Relaxed surfaces of La2F2As (P-3m1)

Miller indices refer to the conventional cell with roughly a = 4.2 Å, c = 7.1 Å. A slab's termination, or an adsorbate's site, needn't be the most stable one. Unless it was free, the lattice is the bulk crystal's, which may come from another functional.

A (0001) slab (2 As, 4 F and 4 La atoms), relaxed in r2SCAN:
10
Lattice="4.2093 0 0 -2.1047 3.6454 0 0 0 28.3015" pbc="T T F"
F 0 2.43 7.861
La 2.105 1.215 8.863
As 0 0 10.604
La 0 2.43 12.384
F 2.105 1.215 13.407
F 0 2.43 14.894
La 2.105 1.215 15.917
As 0 0 17.698
La 0 2.43 19.439
F 2.105 1.215 20.44

A (0001) slab with F2 beyond the crystal's formula (2 As, 6 F and 4 La atoms), relaxed in r2SCAN:
12
Lattice="4.2093 0 0 -2.1047 3.6454 0 0 0 31.2786" pbc="T T F"
F 3.859 0 9.022
F -0.351 2.43 9.828
La 1.754 1.215 10.015
As 3.859 0 12.22
La -0.351 2.43 13.838
F 1.754 1.215 14.92
F -0.351 2.43 16.359
La 1.754 1.215 17.44
As 3.859 0 19.059
La -0.351 2.43 21.263
F 1.754 1.215 21.45
F 3.859 0 22.257

A (0001) slab with AsLa2 beyond the crystal's formula (4 As, 6 F and 8 La atoms), relaxed in r2SCAN:
18
Lattice="4.2093 0 0 0 7.2907 0 0 0 28.3015" pbc="T T F"
F 2.105 6.081 7.864
La 0 4.968 8.783
La 2.105 1.099 8.855
As 2.105 3.648 10.559
As 0 7.276 10.67
La 0 2.439 12.342
La 2.105 6.053 12.392
F 2.105 1.252 13.406
F 0 4.836 13.435
F 0 2.455 14.866
F 2.105 6.039 14.895
La 2.105 1.238 15.91
La 0 4.851 15.959
As 0 0.015 17.631
As 2.105 3.642 17.742
La 2.105 6.191 19.447
La 0 2.323 19.519
F 2.105 1.21 20.437

A (0001) slab with AsLa2 beyond the crystal's formula (2 As, 2 F and 4 La atoms), relaxed in r2SCAN:
8
Lattice="4.2093 0 0 -2.1047 3.6454 0 0 0 26.2572" pbc="T T F"
La 2.105 1.215 7.82
As 0 0 9.604
La 0 2.43 11.338
F 2.105 1.215 12.41
F 0 2.43 13.847
La 2.105 1.215 14.919
As 0 0 16.654
La 0 2.43 18.437
